Relaxed crystal structures

Sr2XeO6 (P21/c), relaxed in PBE:
{"group": "P2_1/n", "cell": {"a": 5.792, "b": 6.254, "c": 8.091, "beta": 86.97}, "sites": [["Xe", "2a", 0, 0, 0], ["Sr", "4e", 0.0237, 0.5694, 0.2504], ["O", "4e", -0.1016, -0.0428, 0.22], ["O", "4e", 0.1491, 0.2538, 0.0582], ["O", "4e", 0.2685, -0.1564, 0.039]]}

Sr3AsCl3 (Pm-3m), relaxed in PBE:
{"group": "Pm-3m", "cell": {"a": 6.118}, "sites": [["As", "1a", 0, 0, 0], ["Sr", "3d", 0.5, 0, 0], ["Cl", "3c", 0, 0.5, 0.5]]}

Sr3AsBr3 (Pm-3m), relaxed in PBE:
{"group": "Pm-3m", "cell": {"a": 6.288}, "sites": [["As", "1a", 0, 0, 0], ["Sr", "3d", 0.5, 0, 0], ["Br", "3c", 0, 0.5, 0.5]]}
